Relaxed structures: P4132 Nb3Al2C(100) on Ia-3 In2O3(100)

2 cells of Nb3Al2C(100) on 1 of In2O3(100), with [011] along [001]; the film is strained by +1.4% and +1.4% in the plane and −0.8% along its normal. The learned potential PET-MAD placed the film on the substrate, for up to three pairs of terminations. DFT then relaxed up to 6 Å on each side of the interface, with the rest of the substrate held and the rest of the film rigid, and the same atoms of each slab alone.

The interface (28 Al, 14 C, 64 In, 42 Nb and 96 O atoms), relaxed in r2SCAN+rVV10:
244
Lattice="10.1503 0 0 0 10.1503 0 0 0 48" pbc="T T F"
O 9.063 6.175 7.203
In 9.81 7.582 8.412
In 8.007 5.124 8.621
In 4.911 7.549 8.73
In 2.464 0.05 8.944
O 1.586 8.314 8.855
O 6.762 7.004 8.964
O 3.758 1.6 9.308
O 9.254 3.575 9.418
O 6.848 0.972 9.502
O 3.711 6.112 9.509
O 8.887 9.05 9.5
O 6.502 4.15 9.692
O 4.014 9.008 9.81
O 1.096 1.173 9.953
O 9.12 6.37 10.082
In 7.719 2.528 10.529
In 5.231 0.528 10.644
In 5.186 5.231 10.842
In 2.558 7.486 10.757
In 7.685 7.775 10.806
In 2.567 2.405 10.874
In 10.078 9.917 10.928
In 10.044 4.728 10.954
O 3.969 3.799 11.746
O 6.163 8.992 11.725
O 9.011 1.278 11.817
O 1.167 6.225 11.765
O 1.588 8.976 12.009
O 3.58 1.018 12.125
O 1.238 3.496 12.117
O 6.661 6.248 12.062
O 6.303 1.668 12.185
O 8.538 3.937 12.188
O 3.912 6.586 12.21
O 8.939 8.676 12.342
In 7.537 0.091 12.988
In 2.576 5.068 12.996
In 4.767 2.494 13.345
In 9.784 2.545 13.343
In 0.34 7.61 13.325
In 5.429 7.638 13.294
In 7.593 5.089 13.661
In 2.547 10.12 13.65
O 1.201 1.568 14.423
O 6.276 3.507 14.423
O 8.949 6.643 14.423
O 3.874 8.582 14.423
O 8.582 1.111 14.514
O 3.507 3.964 14.514
O 1.568 6.186 14.514
O 6.643 9.04 14.514
O 3.964 1.201 14.881
O 9.04 3.874 14.881
O 6.186 6.276 14.881
O 1.111 8.949 14.881
In 0 0.34 15.85
In 2.538 2.538 15.85
In 7.613 2.538 15.85
In 5.075 4.735 15.85
In 0 5.415 15.85
In 2.538 7.613 15.85
In 7.613 7.613 15.85
In 5.075 9.81 15.85
O 6.186 1.201 16.82
O 1.111 3.874 16.82
O 3.964 6.276 16.82
O 9.04 8.949 16.82
O 1.568 1.111 17.187
O 6.643 3.964 17.187
O 8.582 6.186 17.187
O 3.507 9.04 17.187
O 8.949 1.568 17.277
O 3.874 3.507 17.277
O 1.201 6.643 17.277
O 6.276 8.582 17.277
In 7.613 0 18.048
In 2.538 5.075 18.048
In 0.34 2.538 18.388
In 5.415 2.538 18.388
In 4.735 7.613 18.388
In 9.81 7.613 18.388
In 2.538 0 18.728
In 7.613 5.075 18.728
O 3.874 1.568 19.499
O 8.949 3.507 19.499
O 6.276 6.643 19.499
O 1.201 8.582 19.499
O 6.643 1.111 19.589
O 1.568 3.964 19.589
O 3.507 6.186 19.589
O 8.582 9.04 19.589
O 1.111 1.201 19.956
O 6.186 3.874 19.956
O 9.04 6.276 19.956
O 3.964 8.949 19.956
In 5.075 0.34 20.925
In 2.538 2.538 20.925
In 7.613 2.538 20.925
In 0 4.735 20.925
In 5.075 5.415 20.925
In 2.538 7.613 20.925
In 7.613 7.613 20.925
In 0 9.81 20.925
O 9.04 1.201 21.895
O 3.964 3.874 21.895
O 1.111 6.276 21.895
O 6.186 8.949 21.895
O 3.507 1.111 22.262
O 8.582 3.964 22.262
O 6.643 6.186 22.262
O 1.568 9.04 22.262
O 6.276 1.568 22.352
O 1.201 3.507 22.352
O 3.874 6.643 22.352
O 8.949 8.582 22.352
In 7.63 0.024 23.091
In 2.521 5.094 23.094
In 9.814 2.528 23.434
In 4.768 2.568 23.426
In 5.385 7.627 23.414
In 0.337 7.603 23.472
In 7.648 5.085 23.799
In 2.505 10.142 23.784
O 1.172 1.522 24.502
O 6.307 3.543 24.638
O 3.535 4.016 24.573
O 6.606 9.059 24.562
O 8.619 1.108 24.687
O 8.993 6.618 24.736
O 3.796 8.544 24.67
O 1.593 6.184 24.776
O 3.968 1.217 24.975
O 6.221 6.335 25
O 9.111 3.891 25.052
O 1.029 8.912 25.077
In 2.492 2.553 25.796
In 5.051 9.807 25.845
In 5.076 4.876 25.896
In 7.625 7.745 25.885
In 7.712 2.553 25.989
In 10.079 0.274 26.084
In 0.091 5.365 26.101
In 2.407 7.658 26.137
O 6.314 1.084 26.734
O 1.283 3.876 27.034
O 8.697 9.106 27.034
O 1.721 0.924 27.109
O 3.919 3.589 27.094
O 3.974 6.335 27.183
O 5.971 8.318 27.174
O 6.822 4.129 27.422
O 9.065 1.806 27.57
O 3.411 8.878 27.657
O 1.156 6.71 27.786
In 5.248 2.413 28.03
Al 4.688 7.651 28.233
In 2.72 4.948 28.324
In 7.139 9.77 28.344
In 0.966 2.219 28.494
Nb 7.588 4.417 29.248
O 9.479 5.16 29.197
Al 8.565 1.861 29.325
Nb 2.947 9.725 29.436
Nb 0.657 6.827 29.738
Al 7.919 7.501 30.266
Nb 5.865 1.574 30.367
Al 3.037 2.41 30.381
C 1.144 8.835 30.377
C 6.089 3.734 30.614
Nb 0.155 3.905 30.683
Nb 5.408 8.905 30.792
Al 2.873 5.129 30.996
Nb 0.737 0.739 31.124
Nb 5.79 5.812 31.146
Al 8.07 10.131 31.118
Nb 2.781 7.998 31.735
Nb 7.859 2.974 31.887
Al 3.682 0.628 32.048
Al 8.656 5.771 32.037
Nb 9.976 8.397 32.248
C 9.979 2.504 32.303
C 4.867 7.535 32.315
Nb 4.906 3.33 32.425
Al 1.053 5.81 32.691
Al 6.212 0.679 32.872
Nb 1.935 2.932 32.901
Nb 7.045 7.974 32.944
Nb 4.039 5.909 33.533
Nb 9.18 0.849 33.563
Al 1.815 10.126 33.725
Al 6.87 5.066 33.76
C 3.593 3.801 34.126
Nb 9.551 3.815 34.124
Nb 4.475 8.852 34.121
C 8.735 8.877 34.085
Al 6.9 2.548 34.544
Al 1.821 7.593 34.473
Nb 4.03 1.667 34.715
Nb 9.131 6.755 34.692
Nb 1.961 4.663 35.314
Nb 7.037 9.738 35.314
Al 1.108 1.815 35.511
Al 6.183 6.89 35.511
C 4.919 0.005 35.886
Nb 4.917 4.243 35.885
C 9.995 5.08 35.886
Nb 9.992 9.318 35.885
Al 8.733 1.813 36.242
Al 3.658 6.888 36.242
Nb 7.881 4.656 36.442
Nb 2.806 9.731 36.442
Nb 5.807 1.66 37.09
Nb 0.732 6.736 37.09
Al 2.934 2.518 37.245
Al 8.009 7.593 37.245
Nb 0.301 3.796 37.609
C 6.219 3.797 37.617
C 1.144 8.873 37.617
Nb 5.376 8.871 37.609
Al 2.926 5.054 38.037
Al 8.001 10.129 38.037
Nb 0.729 0.847 38.157
Nb 5.804 5.923 38.157
Nb 7.871 2.941 38.833
Nb 2.796 8.017 38.833
Al 3.687 0.758 39.029
Al 8.762 5.833 39.029
C 9.98 2.512 39.302
Nb 4.884 3.433 39.274
C 4.904 7.587 39.302
Nb 9.959 8.508 39.274
Al 6.352 0.676 39.936
Al 1.277 5.751 39.936
Nb 1.854 2.827 40.019
Nb 6.929 7.902 40.019
C 3.116 4.439 40.19
C 8.191 9.514 40.19
Nb 9.396 0.951 40.606
Nb 4.321 6.026 40.606
Al 6.869 4.958 40.719
Al 1.794 10.034 40.719
Nb 9.542 3.879 40.846
Nb 4.467 8.954 40.846

The strained slab of P4132 Nb3Al2C(100) alone (28 Al, 14 C and 42 Nb atoms), relaxed in r2SCAN+rVV10:
84
Lattice="10.1503 0 0 0 10.1503 0 0 0 25.6" pbc="T T F"
Al 8.771 1.947 7.019
Al 3.696 7.022 7.019
Nb 7.953 4.493 7.298
Nb 2.878 9.568 7.298
Nb 5.859 1.747 7.794
Nb 0.784 6.822 7.794
Al 2.902 2.317 7.869
Al 7.977 7.392 7.869
C 6.174 3.759 8.219
C 1.099 8.834 8.219
Nb 5.362 8.873 8.45
Nb 0.286 3.797 8.45
Al 2.935 5.026 8.592
Al 8.01 10.101 8.592
Nb 0.701 0.749 8.855
Nb 5.776 5.824 8.855
Nb 7.852 2.939 9.578
Nb 2.776 8.014 9.578
Al 3.686 0.671 9.669
Al 8.761 5.747 9.669
C 9.966 2.481 10.03
Nb 4.92 3.31 10.031
C 4.891 7.556 10.03
Nb 9.995 8.385 10.031
Al 6.212 0.685 10.43
Al 1.137 5.76 10.43
Nb 1.968 2.878 10.602
Nb 7.043 7.954 10.602
Nb 9.157 0.817 11.248
Nb 4.081 5.892 11.248
Al 6.907 5.054 11.431
Al 1.832 10.129 11.431
C 3.627 3.787 11.79
Nb 9.571 3.794 11.82
Nb 4.496 8.869 11.82
C 8.702 8.862 11.79
Al 6.9 2.521 12.219
Al 1.825 7.596 12.219
Nb 4.05 1.665 12.386
Nb 9.125 6.74 12.386
Nb 1.97 4.658 13.005
Nb 7.045 9.733 13.005
Al 1.116 1.809 13.201
Al 6.191 6.884 13.201
C 4.928 -0.001 13.576
Nb 4.926 4.238 13.575
C 10.003 5.074 13.576
Nb 10.001 9.313 13.575
Al 8.742 1.807 13.932
Al 3.667 6.883 13.932
Nb 7.889 4.651 14.133
Nb 2.814 9.726 14.133
Nb 5.816 1.655 14.78
Nb 0.741 6.73 14.78
Al 2.943 2.513 14.935
Al 8.018 7.588 14.935
Nb 0.309 3.79 15.299
C 6.228 3.792 15.308
C 1.153 8.867 15.308
Nb 5.385 8.865 15.299
Al 2.934 5.048 15.727
Al 8.009 10.123 15.727
Nb 0.738 0.842 15.847
Nb 5.813 5.917 15.847
Nb 7.88 2.936 16.523
Nb 2.805 8.011 16.523
Al 3.695 0.752 16.72
Al 8.77 5.827 16.72
C 9.988 2.506 16.992
Nb 4.893 3.428 16.964
C 4.913 7.581 16.992
Nb 9.968 8.503 16.964
Al 6.361 0.671 17.626
Al 1.286 5.746 17.626
Nb 1.862 2.821 17.709
Nb 6.937 7.896 17.709
C 3.125 4.433 17.88
C 8.2 9.508 17.88
Nb 9.405 0.946 18.297
Nb 4.33 6.021 18.297
Al 6.878 4.953 18.409
Al 1.803 10.028 18.409
Nb 9.55 3.873 18.537
Nb 4.475 8.948 18.537

The interface (28 Al, 14 C, 64 In, 42 Nb and 96 O atoms), relaxed in r2SCAN+rVV10:
244
Lattice="10.1503 0 0 0 10.1503 0 0 0 48" pbc="T T F"
O 6.409 3.886 7.322
O 8.836 6.259 7.321
In 5.575 2.577 8.53
In 9.663 7.572 8.531
In 7.619 5.078 8.553
In 2.544 0 9.082
O 3.721 1.761 9.224
O 1.368 8.387 9.221
O 6.556 1.081 9.589
O 8.963 3.626 9.564
O 6.267 6.527 9.561
O 8.681 9.07 9.585
O 1.162 1.143 10.069
O 3.92 9.009 10.074
O 6.185 3.774 10.172
O 9.039 6.376 10.169
In 7.704 2.471 10.834
In 7.526 7.684 10.832
In 5.189 0.315 10.936
In 10.041 9.839 10.935
In 2.545 2.448 10.985
In 9.93 4.764 11.017
In 5.3 5.39 11.014
In 2.536 7.704 10.986
O 3.901 3.886 11.849
O 9.044 1.218 11.935
O 1.177 6.267 11.851
O 6.186 8.935 11.935
O 3.561 1.08 12.241
O 1.169 3.529 12.189
O 3.909 6.622 12.189
O 1.516 9.072 12.241
O 6.309 1.545 12.393
O 8.54 3.906 12.368
O 6.691 6.246 12.367
O 8.921 8.608 12.392
In 2.538 5.075 13.097
In 7.613 0.001 13.152
In 4.769 2.532 13.455
In 9.796 2.534 13.472
In 0.306 7.62 13.456
In 5.43 7.617 13.471
In 2.538 0 13.815
In 7.613 5.076 13.845
O 1.201 1.568 14.573
O 6.276 3.507 14.573
O 8.949 6.643 14.573
O 3.874 8.582 14.573
O 8.582 1.111 14.663
O 3.507 3.964 14.663
O 1.568 6.186 14.663
O 6.643 9.04 14.663
O 3.964 1.201 15.03
O 9.04 3.874 15.03
O 6.186 6.276 15.03
O 1.111 8.949 15.03
In 0 0.34 16
In 2.538 2.538 16
In 7.613 2.538 16
In 5.075 4.735 16
In 0 5.415 16
In 2.538 7.613 16
In 7.613 7.613 16
In 5.075 9.81 16
O 6.186 1.201 16.97
O 1.111 3.874 16.97
O 3.964 6.276 16.97
O 9.04 8.949 16.97
O 1.568 1.111 17.337
O 6.643 3.964 17.337
O 8.582 6.186 17.337
O 3.507 9.04 17.337
O 8.949 1.568 17.427
O 3.874 3.507 17.427
O 1.201 6.643 17.427
O 6.276 8.582 17.427
In 7.613 0 18.197
In 2.538 5.075 18.197
In 0.34 2.538 18.538
In 5.415 2.538 18.538
In 4.735 7.613 18.538
In 9.81 7.613 18.538
In 2.538 0 18.878
In 7.613 5.075 18.878
O 3.874 1.568 19.648
O 8.949 3.507 19.648
O 6.276 6.643 19.648
O 1.201 8.582 19.648
O 6.643 1.111 19.738
O 1.568 3.964 19.738
O 3.507 6.186 19.738
O 8.582 9.04 19.738
O 1.111 1.201 20.105
O 6.186 3.874 20.105
O 9.04 6.276 20.105
O 3.964 8.949 20.105
In 5.075 0.34 21.075
In 2.538 2.538 21.075
In 7.613 2.538 21.075
In 0 4.735 21.075
In 5.075 5.415 21.075
In 2.538 7.613 21.075
In 7.613 7.613 21.075
In 0 9.81 21.075
O 9.04 1.201 22.045
O 3.964 3.874 22.045
O 1.111 6.276 22.045
O 6.186 8.949 22.045
O 3.507 1.111 22.412
O 8.582 3.964 22.412
O 6.643 6.186 22.412
O 1.568 9.04 22.412
O 6.276 1.568 22.502
O 1.201 3.507 22.502
O 3.874 6.643 22.502
O 8.949 8.582 22.502
In 7.619 10.149 23.249
In 2.538 5.102 23.268
In 9.779 2.533 23.618
In 4.736 2.552 23.555
In 5.412 7.603 23.593
In 0.376 7.663 23.628
In 7.591 5.042 23.932
In 2.547 10.144 23.934
O 8.95 6.658 24.737
O 3.87 8.585 24.714
O 8.537 1.128 24.783
O 1.215 1.597 24.762
O 6.278 3.412 24.804
O 3.519 3.968 24.776
O 6.653 9.01 24.81
O 1.642 6.3 24.897
O 3.99 1.243 25.117
O 6.201 6.226 25.117
O 8.948 3.857 25.207
O 1.189 8.969 25.229
In 0.046 5.365 25.905
In 5.112 9.893 25.969
In 0.033 0.359 26.107
In 2.576 2.524 26.137
In 5.107 4.715 26.051
In 7.69 7.649 26.167
In 7.48 2.4 26.254
In 2.62 7.722 26.363
O 1.213 4.055 27.027
O 8.939 9.092 26.981
O 3.91 6.087 27.137
O 6.214 0.916 27.327
O 9.108 1.71 27.377
O 1.856 0.91 27.549
O 4.071 8.924 27.505
O 6.305 3.827 27.725
O 9.344 6.185 27.719
In 5.52 7.472 28.033
In 3.288 4.245 28.286
O 1.37 7.725 28.254
In 9.96 3.299 28.423
In 8.512 10.05 28.77
Al 0.531 6.279 28.933
Al 5.747 0.612 29.029
Nb 2.772 1.347 29.199
Nb 7.984 6.429 29.325
O 1.878 5.263 29.553
Nb 6.152 3.828 29.714
O 3.768 7.16 29.703
Nb 0.941 8.899 29.834
C 4.071 3.364 30.322
C 9.01 8.33 30.313
Al 0.192 1.406 30.351
Al 5.266 6.423 30.428
Nb 3.876 9.127 30.56
Nb 8.87 4.153 30.781
Al 2.553 6.41 30.838
Al 7.622 1.56 30.862
Nb 1.953 3.505 31.029
Nb 6.938 8.731 30.965
Nb 4.791 1.634 31.515
Nb 9.772 6.755 31.646
Al 2.02 0.694 31.883
Al 7.069 5.806 31.983
C 0.237 4.617 32.129
C 5.182 9.67 32.158
Nb 4.374 4.531 32.304
Nb 9.444 9.612 32.263
Al 1.915 8.323 32.561
Al 6.967 3.287 32.659
Nb 9.901 2.439 32.834
Nb 4.814 7.562 32.865
Nb 6.851 0.317 33.379
Nb 1.81 5.387 33.382
Al 2.655 2.554 33.606
Al 7.735 7.678 33.63
C 8.97 0.773 33.971
Nb 9.008 4.979 33.985
C 3.92 5.864 33.984
Nb 3.909 10.065 33.988
Al 5.172 2.552 34.361
Al 0.118 7.637 34.363
Nb 0.963 0.326 34.566
Nb 6.058 5.409 34.58
Nb 8.13 2.432 35.182
Nb 3.055 7.508 35.182
Al 0.829 3.286 35.379
Al 5.904 8.361 35.379
C 7.714 4.55 35.754
Nb 3.476 4.552 35.752
C 2.639 9.625 35.754
Nb 8.551 9.627 35.752
Al 5.906 0.736 36.109
Al 0.83 5.811 36.109
Nb 3.062 1.588 36.31
Nb 8.137 6.663 36.31
Nb 6.058 3.662 36.957
Nb 0.983 8.737 36.957
Al 0.125 1.46 37.113
Al 5.2 6.535 37.113
C 3.921 3.25 37.485
Nb 8.998 4.093 37.477
C 8.996 8.325 37.485
Nb 3.923 9.168 37.477
Al 7.74 1.468 37.904
Al 2.665 6.543 37.904
Nb 1.796 3.665 38.025
Nb 6.871 8.74 38.025
Nb 4.777 1.598 38.701
Nb 9.852 6.673 38.701
Al 1.886 0.707 38.897
Al 6.961 5.782 38.897
Nb 4.285 4.585 39.141
Nb 9.36 9.66 39.141
C 0.132 4.564 39.17
C 5.207 9.64 39.17
Al 7.043 3.117 39.803
Al 1.967 8.192 39.803
Nb 9.967 2.54 39.886
Nb 4.892 7.615 39.886
C 8.355 1.278 40.058
C 3.28 6.353 40.058
Nb 6.767 0.073 40.474
Nb 1.692 5.148 40.474
Al 2.76 2.599 40.586
Al 7.835 7.675 40.586
Nb 8.915 5.002 40.714
Nb 3.84 10.077 40.714

The interface (28 Al, 14 C, 64 In, 42 Nb and 96 O atoms), relaxed in r2SCAN+rVV10:
244
Lattice="10.1503 0 0 0 10.1503 0 0 0 48" pbc="T T F"
O 9.063 6.175 7.261
In 9.81 7.582 8.469
In 8.007 5.124 8.678
In 4.911 7.549 8.787
O 1.586 8.314 8.912
In 2.464 0.05 9.001
O 6.762 7.004 9.021
O 3.758 1.6 9.366
O 9.254 3.575 9.476
O 6.848 0.972 9.56
O 3.711 6.112 9.566
O 8.887 9.05 9.557
O 6.502 4.15 9.749
O 4.014 9.008 9.867
O 1.096 1.173 10.01
O 9.12 6.37 10.139
In 7.719 2.528 10.586
In 5.231 0.528 10.701
In 2.558 7.486 10.814
In 2.567 2.405 10.932
In 5.186 5.231 10.9
In 7.685 7.775 10.864
In 10.044 4.728 11.012
In 10.078 9.917 10.985
O 3.969 3.799 11.803
O 1.167 6.225 11.822
O 6.163 8.992 11.782
O 9.011 1.278 11.874
O 6.661 6.248 12.119
O 1.588 8.976 12.067
O 3.58 1.018 12.182
O 6.303 1.668 12.243
O 1.238 3.496 12.175
O 8.538 3.937 12.245
O 3.912 6.586 12.267
O 8.939 8.676 12.399
In 7.537 0.091 13.045
In 2.576 5.068 13.054
In 4.767 2.494 13.402
In 9.784 2.545 13.4
In 0.34 7.61 13.383
In 5.429 7.638 13.351
In 7.593 5.089 13.718
In 2.547 10.12 13.708
O 1.201 1.568 14.481
O 6.276 3.507 14.481
O 8.949 6.643 14.481
O 3.874 8.582 14.481
O 8.582 1.111 14.571
O 3.507 3.964 14.571
O 1.568 6.186 14.571
O 6.643 9.04 14.571
O 3.964 1.201 14.938
O 9.04 3.874 14.938
O 6.186 6.276 14.938
O 1.111 8.949 14.938
In 0 0.34 15.908
In 2.538 2.538 15.908
In 7.613 2.538 15.908
In 5.075 4.735 15.908
In 0 5.415 15.908
In 2.538 7.613 15.908
In 7.613 7.613 15.908
In 5.075 9.81 15.908
O 6.186 1.201 16.877
O 1.111 3.874 16.877
O 3.964 6.276 16.877
O 9.04 8.949 16.877
O 1.568 1.111 17.244
O 6.643 3.964 17.244
O 8.582 6.186 17.244
O 3.507 9.04 17.244
O 8.949 1.568 17.334
O 3.874 3.507 17.334
O 1.201 6.643 17.334
O 6.276 8.582 17.334
In 7.613 0 18.105
In 2.538 5.075 18.105
In 0.34 2.538 18.445
In 5.415 2.538 18.445
In 4.735 7.613 18.445
In 9.81 7.613 18.445
In 2.538 0 18.786
In 7.613 5.075 18.786
O 6.643 1.111 19.646
O 3.874 1.568 19.556
O 8.949 3.507 19.556
O 1.568 3.964 19.646
O 3.507 6.186 19.646
O 6.276 6.643 19.556
O 1.201 8.582 19.556
O 8.582 9.04 19.646
O 1.111 1.201 20.013
O 6.186 3.874 20.013
O 9.04 6.276 20.013
O 3.964 8.949 20.013
In 5.075 0.34 20.983
In 2.538 2.538 20.983
In 7.613 2.538 20.983
In 0 4.735 20.983
In 5.075 5.415 20.983
In 2.538 7.613 20.983
In 7.613 7.613 20.983
In 0 9.81 20.983
O 9.04 1.201 21.952
O 3.964 3.874 21.952
O 1.111 6.276 21.952
O 6.186 8.949 21.952
O 3.507 1.111 22.32
O 8.582 3.964 22.32
O 6.643 6.186 22.32
O 1.568 9.04 22.32
O 6.276 1.568 22.41
O 1.201 3.507 22.41
O 3.874 6.643 22.41
O 8.949 8.582 22.41
In 2.502 5.141 23.186
In 7.616 10.135 23.155
In 4.768 2.545 23.496
In 9.773 2.558 23.514
In 0.322 7.573 23.488
In 5.426 7.589 23.499
In 7.612 5.052 23.841
In 2.524 10.146 23.845
O 8.908 6.608 24.465
O 3.57 4.069 24.627
O 8.493 1.157 24.73
O 1.138 1.534 24.65
O 6.286 3.495 24.73
O 3.788 8.528 24.731
O 6.745 8.92 24.681
O 1.544 6.247 24.921
O 0.958 8.971 24.986
O 3.967 1.189 25.087
O 9.029 3.862 25.124
O 6.187 6.296 25.074
In 2.482 2.741 25.796
In 5.166 9.637 25.892
In 9.944 0.257 25.951
In 5.129 4.835 25.998
In 7.8 7.481 26.127
In 7.628 2.584 26.176
In 9.953 5.464 26.264
In 2.231 7.834 26.252
O 6.28 1.012 26.868
O 1.238 4.031 27.035
O 4.011 3.581 27.24
O 8.809 9.144 27.235
O 6.2 8.233 27.327
O 9.225 1.859 27.565
O 6.727 4.232 27.636
O 3.717 8.642 27.635
O 1.258 9.563 27.643
O 4.428 5.997 27.767
In 4.538 1.683 27.979
In 1.296 1.76 28.088
O 1.483 6.858 28.059
In 2.458 4.964 28.44
Al 4.981 7.547 28.464
In 7.112 9.837 28.535
Nb 5.144 4.375 29.11
Nb 10.013 9.358 29.075
Nb 2.858 9.553 29.266
Al 8.811 1.917 29.371
Nb 7.852 4.579 29.373
O 1.653 2.731 29.946
Nb 0.859 6.962 29.97
C 9.389 5.74 30.055
C 4.115 0.697 30.158
Al 8.182 7.568 30.28
Nb 5.964 1.822 30.381
Al 3.335 2.724 30.552
C 1.31 9.006 30.667
C 6.455 3.959 30.799
Nb 0.339 4.052 30.891
Nb 5.439 9.13 30.953
Al 3.122 5.368 31.134
Al 8.169 0.081 31.194
Nb 0.801 1.028 31.262
Nb 5.931 6.106 31.267
Nb 2.92 8.193 31.903
Nb 8.114 3.023 31.964
Al 8.882 5.966 32.175
Al 3.837 0.897 32.264
C 0.101 2.658 32.547
Nb 5.117 3.567 32.526
C 5.061 7.719 32.495
Nb 0.019 8.619 32.504
Al 1.295 5.975 32.896
Al 6.394 0.879 32.964
Nb 2.181 3.153 33.12
Nb 7.244 8.139 33.056
Nb 9.332 1.019 33.719
Nb 4.219 6.112 33.705
Al 1.99 0.168 33.895
Al 7.08 5.247 33.896
Nb 9.737 4.013 34.242
Nb 4.66 9.064 34.247
C 3.831 3.99 34.287
C 8.884 9.054 34.254
Al 7.096 2.727 34.659
Al 2.021 7.802 34.659
Nb 4.256 1.867 34.853
Nb 9.331 6.942 34.853
Nb 2.158 4.854 35.47
Nb 7.233 9.929 35.47
Al 1.306 2.009 35.643
Al 6.381 7.084 35.643
C 5.122 0.193 36.046
Nb 5.107 4.419 36.025
C 0.047 5.269 36.046
Nb 0.032 9.495 36.025
Al 8.92 2.005 36.42
Al 3.845 7.081 36.42
Nb 8.076 4.845 36.609
Nb 3.001 9.92 36.609
Nb 5.98 1.857 37.234
Nb 0.905 6.932 37.234
Al 3.133 2.708 37.421
Al 8.208 7.784 37.421
Nb 0.505 3.981 37.806
C 6.411 3.994 37.784
C 1.336 9.069 37.784
Nb 5.58 9.056 37.806
Al 8.222 0.149 38.186
Al 3.147 5.224 38.186
Nb 0.903 1.051 38.296
Nb 5.978 6.126 38.296
Nb 8.127 3.152 38.989
Nb 3.052 8.227 38.989
Al 3.853 0.91 39.253
Al 8.928 5.985 39.253
Nb 5.078 3.532 39.371
Nb 0.003 8.607 39.371
C 0.041 2.738 39.616
C 5.117 7.813 39.616
Al 6.548 0.977 39.981
Al 1.472 6.052 39.981
Nb 2.059 3.06 40.053
Nb 7.134 8.135 40.053
Nb 9.44 1.009 40.568
Nb 4.365 6.084 40.568
Al 1.862 0.069 40.794
Al 6.937 5.144 40.794

The strained slab of P4132 Nb3Al2C(100) alone (28 Al, 14 C and 42 Nb atoms), relaxed in r2SCAN+rVV10:
84
Lattice="10.1503 0 0 0 10.1503 0 0 0 25.6" pbc="T T F"
Nb 4.932 4.464 7.08
Nb 10.008 9.539 7.08
Al 8.945 2.051 7.215
Al 3.87 7.126 7.215
Nb 7.922 4.651 7.333
Nb 2.847 9.726 7.332
C 4.455 0.736 7.649
C 9.53 5.811 7.649
Nb 6.059 1.952 7.917
Nb 0.984 7.027 7.916
Al 3.146 2.542 7.959
Al 8.221 7.618 7.959
C 6.311 4 8.546
C 1.236 9.075 8.546
Nb 0.335 4.025 8.629
Nb 5.41 9.1 8.629
Al 8.087 0.114 8.853
Al 3.012 5.189 8.853
Nb 0.872 1.048 9.034
Nb 5.947 6.124 9.034
Nb 7.964 3.189 9.755
Nb 2.889 8.264 9.755
Al 3.794 0.909 9.86
Al 8.87 5.984 9.86
C 10.102 2.679 10.245
C 5.027 7.755 10.245
Nb 5.009 3.551 10.269
Nb 10.084 8.626 10.269
Al 6.335 0.922 10.629
Al 1.259 5.997 10.629
Nb 2.112 3.122 10.812
Nb 7.188 8.197 10.812
Nb 9.268 1.065 11.466
Nb 4.193 6.14 11.466
Al 1.959 0.21 11.641
Al 7.034 5.285 11.641
C 3.742 4.022 12.017
Nb 9.692 4.036 11.998
Nb 4.617 9.112 11.998
C 8.817 9.097 12.017
Al 7.032 2.755 12.401
Al 1.957 7.83 12.401
Nb 4.193 1.894 12.595
Nb 9.268 6.97 12.595
Nb 2.094 4.882 13.212
Nb 7.17 9.957 13.212
Al 1.243 2.037 13.385
Al 6.318 7.112 13.385
C 5.058 0.221 13.789
Nb 5.044 4.447 13.767
C 10.133 5.296 13.789
Nb 10.119 9.522 13.767
Al 8.856 2.033 14.162
Al 3.781 7.108 14.162
Nb 8.013 4.873 14.351
Nb 2.938 9.948 14.351
Nb 5.917 1.885 14.976
Nb 0.842 6.96 14.976
Al 3.069 2.736 15.163
Al 8.144 7.811 15.163
Nb 0.441 4.008 15.548
C 6.348 4.022 15.526
C 1.272 9.097 15.526
Nb 5.517 9.084 15.548
Al 8.159 0.177 15.928
Al 3.083 5.252 15.928
Nb 0.84 1.079 16.039
Nb 5.915 6.154 16.039
Nb 8.064 3.18 16.731
Nb 2.989 8.255 16.731
Al 3.789 0.937 16.995
Al 8.864 6.013 16.995
Nb 5.015 3.56 17.113
Nb 10.09 8.635 17.113
C 10.128 2.766 17.358
C 5.053 7.841 17.358
Al 6.484 1.005 17.724
Al 1.409 6.08 17.724
Nb 1.995 3.087 17.795
Nb 7.07 8.162 17.795
Nb 9.377 1.037 18.311
Nb 4.301 6.112 18.311
Al 1.798 0.097 18.536
Al 6.873 5.172 18.536
